Relaxed structures from a DFT study of As on Ga's site at the Ga core of the 30° Shockley partial in GaAs (F-43m)

They can include metastable forms and reference structures, such as a clean host or a free molecule. Learned potentials proposed many of the starting structures, and made any amorphous part.

The defect in the dipole's cell (As289Ga287), relaxed in r2SCAN:
576
Lattice="21.4436 -19.6645 0.9696 20.3312 19.6645 -0.8532 0 0 16.0337" pbc="T T T"
As 12.495 9.41 -0.358
Ga 28.724 10.221 -0.285
As 17.195 6.134 -0.179
Ga 26.469 6.924 -0.183
As 19.488 9.395 -0.159
As 26.43 9.378 -0.199
Ga 14.829 10.218 -0.23
Ga 21.805 10.206 -0.152
As 14.855 12.678 -0.205
As 21.903 2.85 -0.065
Ga 17.256 3.683 -0.113
Ga 24.208 3.666 -0.084
As 24.156 6.119 -0.139
Ga 19.516 6.942 -0.144
As 21.806 12.661 -0.12
Ga 17.188 13.487 -0.131
Ga 24.115 13.475 -0.147
As 24.138 15.93 -0.075
As 17.254 15.943 -0.049
Ga 19.584 16.777 -0.021
As 12.967 -0.456 0.142
Ga 15.212 0.415 0.055
Ga 22.019 0.398 0.051
Ga 26.861 -2.857 0.243
Ga 12.986 -2.917 0.287
As 29.296 -6.936 0.403
As 31.645 -3.581 0.398
Ga 10.73 -6.306 0.468
Ga 31.623 -6.064 0.498
As 10.757 -3.897 0.475
As 8.392 -7.009 0.597
Ga 6.1 -2.901 0.72
Ga 34.011 -2.818 0.853
As 6.14 -0.427 0.859
Ga 3.903 0.443 0.965
As 41.229 -0.424 1.094
Ga 38.94 0.412 1.15
As 4.222 2.885 1.2
As 34.173 -0.379 1.263
Ga 6.582 3.688 1.266
Ga 34.61 3.75 1.43
As 6.639 6.146 1.368
As 32.367 2.943 1.525
As 34.555 6.191 1.515
Ga 8.983 6.932 1.558
Ga 11.329 10.257 1.62
As 11.425 2.81 1.684
As 13.689 6.132 1.724
Ga 29.921 6.994 1.681
As 29.895 9.433 1.696
As 9.582 -0.623 1.764
Ga 13.74 3.676 1.8
As 27.638 6.115 1.818
Ga 16.017 6.947 1.81
As 16.001 9.403 1.788
As 22.961 9.387 1.848
Ga 18.326 10.213 1.842
Ga 25.271 10.198 1.81
As 25.263 12.65 1.838
As 25.366 2.849 1.922
As 18.426 2.857 1.915
Ga 20.738 3.67 1.927
Ga 27.669 3.651 1.903
As 20.679 6.122 1.869
Ga 22.992 6.934 1.862
As 18.34 12.669 1.876
Ga 20.66 13.487 1.895
As 30.029 -0.397 1.964
Ga 25.511 0.397 2.019
As 20.711 15.942 1.976
Ga 23.027 16.773 1.958
As 16.274 -0.414 2.115
As 23.21 -0.424 2.053
Ga 11.764 0.396 2.075
Ga 18.572 0.409 2.073
As 18.743 -16.788 2.189
Ga 21.052 -15.957 2.166
As 21.114 -13.502 2.243
As 21.039 -3.686 2.191
Ga 16.408 -2.867 2.217
Ga 23.351 -2.875 2.195
Ga 16.52 -12.66 2.296
Ga 23.432 -12.684 2.257
As 16.514 -10.212 2.327
As 23.454 -10.228 2.287
Ga 18.82 -9.401 2.285
Ga 25.778 -9.414 2.332
As 25.769 -6.958 2.308
As 18.791 -6.95 2.271
Ga 14.157 -6.156 2.349
Ga 21.102 -6.138 2.256
As 14.115 -3.703 2.306
As 28.05 -3.678 2.291
Ga 30.372 -2.814 2.323
Ga 32.176 0.65 2.338
Ga 28.095 -6.134 2.379
Ga 9.556 -3.012 2.407
As 30.45 -10.256 2.486
Ga 11.88 -9.44 2.461
As 11.863 -6.998 2.493
As 32.794 -6.931 2.537
Ga 7.234 -6.203 2.616
As 7.251 -3.758 2.669
Ga 7.494 0.415 2.745
Ga 35.137 -6.149 2.76
As 35.192 -3.691 2.844
Ga 37.548 -2.89 2.934
As 2.835 -0.426 2.974
Ga 0.552 0.421 3.032
As 37.794 -0.436 3.138
Ga 35.511 0.364 3.228
As 7.797 2.828 3.258
As 35.641 2.856 3.431
Ga 33.449 7.022 3.549
Ga 10.17 3.588 3.61
As 31.004 3.865 3.564
As 10.165 6.073 3.595
As 31.11 6.387 3.714
Ga 12.493 6.933 3.702
As 12.495 9.408 3.652
Ga 28.735 10.221 3.719
As 14.923 2.854 3.848
As 17.189 6.126 3.83
Ga 26.463 6.943 3.812
As 19.49 9.393 3.848
As 26.431 9.395 3.804
Ga 14.828 10.221 3.78
As 14.848 12.683 3.808
As 21.905 2.852 3.942
Ga 17.248 3.672 3.899
Ga 24.206 3.667 3.922
As 24.157 6.121 3.865
Ga 19.511 6.938 3.865
Ga 21.807 10.208 3.856
As 21.817 12.665 3.886
Ga 17.18 13.489 3.883
Ga 24.131 13.485 3.859
As 24.182 15.944 3.93
Ga 28.864 0.32 4.005
Ga 22.055 0.402 4.049
As 28.64 2.761 3.961
As 17.235 15.945 3.972
Ga 19.563 16.775 3.993
As 26.586 -0.467 4.069
As 19.762 -0.416 4.067
Ga 15.054 0.41 4.089
As 22.19 -16.783 4.166
Ga 17.599 -15.962 4.217
Ga 24.517 -15.952 4.181
As 17.578 -3.683 4.218
As 24.51 -3.715 4.224
Ga 19.879 -2.866 4.187
As 12.73 -0.436 4.199
As 17.649 -13.503 4.288
As 24.588 -13.497 4.266
Ga 19.958 -12.684 4.257
Ga 26.919 -12.683 4.331
As 19.967 -10.229 4.288
Ga 15.368 -9.39 4.342
Ga 22.282 -9.417 4.288
As 22.258 -6.966 4.271
As 15.336 -6.947 4.338
Ga 24.577 -6.161 4.297
Ga 17.639 -6.132 4.278
Ga 12.939 -2.885 4.299
Ga 26.825 -2.899 4.263
As 13.073 -10.215 4.429
As 26.953 -10.222 4.351
As 29.299 -6.932 4.411
As 31.657 -3.58 4.401
Ga 29.286 -9.405 4.462
Ga 10.671 -6.144 4.486
Ga 31.629 -6.064 4.502
As 10.636 -3.664 4.499
As 8.383 -6.995 4.604
Ga 6.17 -2.903 4.721
Ga 34.034 -2.834 4.848
As 6.418 -0.439 4.816
Ga 32.23 0.654 4.815
Ga 4.092 0.416 4.936
As 41.155 -0.425 5.124
Ga 38.868 0.416 5.194
As 4.252 2.873 5.198
As 34.365 -0.411 5.259
Ga 6.599 3.678 5.259
Ga 34.5 3.776 5.422
As 6.649 6.139 5.364
As 34.553 6.208 5.542
As 32.194 3.005 5.583
Ga 8.989 6.932 5.559
Ga 11.329 10.259 5.627
As 11.385 2.786 5.715
As 13.677 6.115 5.737
Ga 29.889 7.014 5.74
As 29.881 9.449 5.721
Ga 13.722 3.652 5.818
As 27.606 6.127 5.814
Ga 16.01 6.936 5.818
As 15.998 9.395 5.794
Ga 18.325 10.208 5.849
Ga 25.268 10.194 5.82
As 18.43 2.856 5.922
Ga 20.739 3.67 5.937
Ga 27.566 3.67 5.907
As 20.679 6.122 5.876
Ga 22.992 6.932 5.868
As 22.959 9.385 5.856
As 25.257 12.644 5.852
As 18.344 12.664 5.88
Ga 20.664 13.485 5.898
As 30.24 -0.351 5.955
Ga 18.589 0.407 6.045
As 25.294 2.845 5.965
As 20.719 15.942 5.973
Ga 23.034 16.779 5.951
As 16.298 -0.421 6.063
As 23.177 -0.432 6.085
Ga 25.464 0.393 6.059
As 18.725 -16.786 6.209
Ga 21.04 -15.955 6.181
As 21.033 -3.691 6.209
Ga 16.408 -2.873 6.211
Ga 23.342 -2.881 6.209
As 21.107 -13.5 6.255
Ga 16.524 -12.659 6.311
Ga 23.426 -12.676 6.268
As 16.509 -10.211 6.341
As 23.453 -10.221 6.296
Ga 18.817 -9.403 6.299
Ga 25.779 -9.407 6.344
As 18.787 -6.952 6.287
As 25.776 -6.95 6.316
Ga 14.16 -6.161 6.344
Ga 21.098 -6.143 6.27
As 14.116 -3.709 6.285
As 28.075 -3.662 6.295
Ga 30.403 -2.785 6.326
Ga 11.624 0.385 6.272
Ga 11.875 -9.449 6.434
As 11.864 -7.006 6.435
Ga 28.106 -6.122 6.39
As 30.452 -10.257 6.492
As 32.79 -6.93 6.548
Ga 7.227 -6.215 6.635
Ga 9.523 -3.01 6.624
As 7.225 -3.775 6.715
Ga 35.129 -6.142 6.774
As 35.173 -3.681 6.871
As 2.873 -0.418 6.911
Ga 7.352 0.435 6.946
Ga 37.525 -2.874 6.953
Ga 0.583 0.42 6.987
As 37.702 -0.413 7.191
As 9.516 -0.616 7.255
Ga 35.405 0.449 7.319
As 7.762 2.854 7.285
As 35.571 2.91 7.434
Ga 10.149 3.606 7.631
As 10.156 6.085 7.606
Ga 33.377 7.001 7.565
Ga 31.045 3.751 7.652
As 31.071 6.195 7.689
Ga 12.49 6.937 7.71
As 12.495 9.41 7.658
Ga 28.715 10.233 7.736
As 17.195 6.133 7.839
Ga 26.45 6.935 7.825
As 26.422 9.387 7.816
Ga 14.83 10.219 7.785
As 14.855 12.68 7.809
Ga 28.988 0.44 7.92
As 14.944 2.853 7.856
As 28.788 2.884 7.867
Ga 17.257 3.682 7.906
As 24.142 6.12 7.88
Ga 19.515 6.941 7.874
As 19.489 9.394 7.858
Ga 21.805 10.206 7.865
As 21.806 12.66 7.896
Ga 17.188 13.489 7.884
Ga 24.116 13.475 7.869
As 24.139 15.93 7.941
As 26.69 -0.413 8.041
As 21.873 2.846 7.97
Ga 24.165 3.666 7.958
As 17.252 15.945 7.965
Ga 19.583 16.778 7.994
As 19.713 -0.42 8.088
Ga 15.212 0.415 8.072
Ga 22.014 0.394 8.072
As 22.198 -16.784 8.164
Ga 17.564 -15.957 8.221
Ga 24.526 -15.955 8.178
As 17.556 -3.687 8.23
As 24.538 -3.686 8.23
Ga 19.86 -2.87 8.198
As 12.968 -0.456 8.159
As 17.646 -13.5 8.303
As 24.592 -13.5 8.265
Ga 19.956 -12.682 8.27
Ga 26.925 -12.695 8.333
As 19.972 -10.226 8.298
Ga 22.288 -9.409 8.298
As 22.272 -6.955 8.28
Ga 17.618 -6.14 8.289
Ga 24.592 -6.141 8.304
Ga 12.986 -2.917 8.305
Ga 26.858 -2.861 8.259
As 13.028 -10.217 8.442
As 26.954 -10.231 8.358
Ga 15.34 -9.411 8.355
As 15.311 -6.959 8.35
As 29.295 -6.938 8.422
As 31.643 -3.586 8.415
Ga 29.286 -9.411 8.47
Ga 10.729 -6.307 8.485
Ga 31.623 -6.068 8.515
As 10.757 -3.897 8.493
As 8.389 -7.001 8.617
Ga 6.101 -2.902 8.736
Ga 34.001 -2.807 8.873
As 6.142 -0.428 8.874
Ga 3.904 0.442 8.98
As 41.224 -0.423 9.11
Ga 38.934 0.413 9.166
As 4.228 2.884 9.213
As 34.163 -0.364 9.284
Ga 6.586 3.688 9.281
As 6.641 6.145 9.384
Ga 34.481 3.747 9.492
As 34.529 6.189 9.545
As 32.182 2.987 9.645
Ga 8.984 6.932 9.575
Ga 11.33 10.256 9.637
As 11.425 2.81 9.701
As 13.689 6.133 9.741
Ga 29.901 7.002 9.702
As 29.888 9.44 9.713
As 9.582 -0.623 9.78
Ga 13.74 3.677 9.817
As 27.617 6.134 9.821
Ga 16.017 6.947 9.827
As 16.001 9.403 9.803
Ga 25.268 10.2 9.83
As 18.417 2.856 9.94
As 25.369 2.855 9.945
Ga 27.667 3.678 9.899
As 20.676 6.123 9.889
Ga 22.989 6.936 9.883
As 22.959 9.389 9.868
Ga 18.326 10.214 9.859
As 18.341 12.67 9.891
As 25.262 12.651 9.856
Ga 20.661 13.486 9.911
As 30.037 -0.41 9.974
Ga 25.514 0.402 10.036
Ga 20.724 3.67 9.96
As 20.712 15.942 9.99
Ga 23.028 16.772 9.974
As 16.272 -0.417 10.134
As 23.214 -0.421 10.072
Ga 11.764 0.397 10.092
Ga 18.569 0.407 10.093
As 18.723 -16.787 10.2
Ga 21.039 -15.957 10.178
As 21.041 -3.686 10.21
Ga 16.405 -2.869 10.235
Ga 23.353 -2.872 10.213
As 21.111 -13.503 10.262
Ga 16.502 -12.668 10.32
Ga 23.431 -12.684 10.275
As 16.503 -10.219 10.346
As 23.453 -10.228 10.305
Ga 18.813 -9.406 10.304
Ga 25.777 -9.414 10.35
As 18.789 -6.953 10.289
As 25.768 -6.957 10.325
Ga 21.101 -6.139 10.274
As 14.114 -3.705 10.324
As 28.051 -3.68 10.306
Ga 30.371 -2.822 10.341
Ga 14.155 -6.159 10.367
Ga 28.093 -6.135 10.398
Ga 9.555 -3.011 10.424
Ga 32.168 0.652 10.379
As 30.452 -10.257 10.503
Ga 11.874 -9.441 10.482
As 11.86 -6.999 10.511
As 32.794 -6.933 10.554
Ga 7.232 -6.199 10.636
As 7.249 -3.755 10.688
Ga 35.137 -6.149 10.773
Ga 7.494 0.414 10.762
As 35.192 -3.691 10.855
Ga 37.548 -2.889 10.949
As 2.836 -0.427 10.989
Ga 0.553 0.419 11.045
As 37.792 -0.436 11.154
Ga 35.509 0.368 11.247
As 7.797 2.827 11.275
As 35.617 2.858 11.444
Ga 10.169 3.588 11.627
As 10.165 6.073 11.612
Ga 33.381 6.989 11.571
Ga 31.082 3.845 11.67
As 31.053 6.261 11.698
Ga 12.493 6.933 11.719
As 12.495 9.408 11.669
Ga 28.736 10.222 11.741
As 17.188 6.127 11.849
Ga 26.464 6.945 11.833
As 26.432 9.397 11.823
Ga 14.828 10.221 11.795
As 14.849 12.682 11.821
As 14.917 2.854 11.867
As 28.84 2.861 11.882
Ga 17.24 3.673 11.921
Ga 24.22 3.669 11.947
As 24.158 6.123 11.884
Ga 19.511 6.94 11.885
As 19.488 9.395 11.866
Ga 21.806 10.21 11.875
As 21.816 12.667 11.904
Ga 17.181 13.488 11.898
Ga 24.131 13.484 11.878
As 24.182 15.944 11.947
Ga 28.912 0.38 12.003
As 21.914 2.854 11.964
As 17.238 15.943 11.986
Ga 19.566 16.773 12.009
As 19.763 -0.418 12.085
As 26.626 -0.422 12.083
Ga 15.052 0.41 12.107
Ga 22.057 0.403 12.067
As 22.196 -16.784 12.169
Ga 17.581 -15.963 12.226
Ga 24.522 -15.952 12.19
As 17.576 -3.69 12.235
As 24.53 -3.692 12.241
Ga 19.877 -2.869 12.205
As 12.728 -0.436 12.216
As 17.644 -13.504 12.305
As 24.59 -13.497 12.281
Ga 19.955 -12.683 12.274
Ga 26.921 -12.683 12.347
As 19.968 -10.226 12.305
Ga 22.285 -9.41 12.304
As 22.267 -6.956 12.288
Ga 17.631 -6.142 12.295
Ga 24.587 -6.144 12.314
Ga 12.938 -2.885 12.316
Ga 26.848 -2.866 12.276
As 26.954 -10.222 12.368
Ga 15.351 -9.412 12.363
As 15.328 -6.964 12.355
As 29.3 -6.932 12.428
As 31.66 -3.582 12.419
As 13.051 -10.24 12.45
Ga 29.288 -9.405 12.478
Ga 10.669 -6.143 12.504
Ga 31.631 -6.064 12.52
As 10.635 -3.663 12.517
As 8.383 -6.994 12.624
Ga 6.168 -2.901 12.74
As 6.417 -0.437 12.833
Ga 34.042 -2.844 12.865
Ga 32.258 0.65 12.865
Ga 4.092 0.417 12.952
As 41.159 -0.427 13.139
Ga 38.873 0.413 13.208
As 4.251 2.874 13.213
As 34.383 -0.43 13.278
Ga 6.598 3.678 13.275
As 6.65 6.139 13.381
Ga 34.521 3.754 13.474
As 32.235 2.981 13.613
As 34.542 6.194 13.55
Ga 8.989 6.932 13.576
Ga 11.329 10.259 13.644
As 11.382 2.786 13.733
Ga 29.909 6.999 13.736
As 29.892 9.437 13.733
Ga 13.718 3.652 13.837
As 13.676 6.115 13.755
As 27.622 6.135 13.831
Ga 16.008 6.938 13.836
As 15.997 9.396 13.811
Ga 25.271 10.191 13.841
As 18.431 2.858 13.938
Ga 27.682 3.68 13.882
As 20.682 6.123 13.894
Ga 22.997 6.933 13.888
As 22.96 9.386 13.874
Ga 18.324 10.209 13.867
As 25.258 12.642 13.871
As 18.343 12.665 13.897
Ga 20.663 13.486 13.916
As 30.248 -0.346 13.97
As 25.381 2.856 13.956
Ga 20.741 3.67 13.953
As 20.719 15.942 13.99
Ga 23.034 16.78 13.968
As 16.298 -0.421 14.079
As 23.19 -0.422 14.098
Ga 18.589 0.409 14.061
Ga 25.48 0.402 14.074
As 18.748 -16.789 14.199
Ga 21.056 -15.954 14.182
As 21.039 -3.686 14.224
Ga 16.408 -2.873 14.227
Ga 23.35 -2.872 14.225
As 21.112 -13.499 14.268
Ga 16.512 -12.664 14.326
Ga 23.429 -12.674 14.283
As 23.456 -10.219 14.311
Ga 18.816 -9.403 14.315
As 18.789 -6.951 14.303
As 25.778 -6.946 14.333
Ga 21.101 -6.138 14.286
As 14.117 -3.709 14.301
As 28.077 -3.656 14.311
Ga 30.404 -2.78 14.339
Ga 11.623 0.385 14.29
As 16.508 -10.215 14.358
Ga 25.781 -9.404 14.359
Ga 14.161 -6.162 14.361
Ga 28.107 -6.118 14.404
As 30.453 -10.258 14.508
Ga 11.878 -9.445 14.455
As 11.865 -7.004 14.452
As 32.791 -6.93 14.566
Ga 9.521 -3.009 14.642
Ga 7.227 -6.215 14.653
As 7.224 -3.774 14.732
Ga 35.132 -6.149 14.791
As 35.181 -3.692 14.886
As 2.874 -0.418 14.928
Ga 37.532 -2.88 14.969
Ga 0.585 0.421 15.003
Ga 7.35 0.436 14.964
As 37.715 -0.421 15.208
As 9.515 -0.616 15.272
Ga 35.421 0.442 15.336
As 7.758 2.855 15.304
As 35.671 2.897 15.431
Ga 10.146 3.606 15.649
As 10.155 6.085 15.624
Ga 33.381 6.995 15.575
Ga 31.115 3.718 15.662
As 31.082 6.173 15.702
Ga 12.488 6.937 15.728
Ga 28.996 0.444 15.933
As 14.944 2.854 15.872
As 28.835 2.888 15.9
As 19.718 -0.416 16.102
As 26.697 -0.409 16.059
As 22.199 -16.783 16.177
Ga 17.633 -15.956 16.219
Ga 24.526 -15.955 16.193
As 17.558 -3.685 16.245
As 24.541 -3.683 16.247
Ga 19.863 -2.867 16.213
As 17.657 -13.498 16.312
As 24.592 -13.5 16.28
Ga 19.963 -12.677 16.282
Ga 26.925 -12.694 16.349
As 19.978 -10.222 16.312
Ga 22.292 -9.405 16.313
As 22.275 -6.951 16.295
Ga 17.62 -6.138 16.305
Ga 24.595 -6.137 16.321
As 26.954 -10.23 16.374
Ga 15.342 -9.409 16.371
As 15.313 -6.958 16.366
As 13.033 -10.22 16.458
Ga 29.286 -9.409 16.485
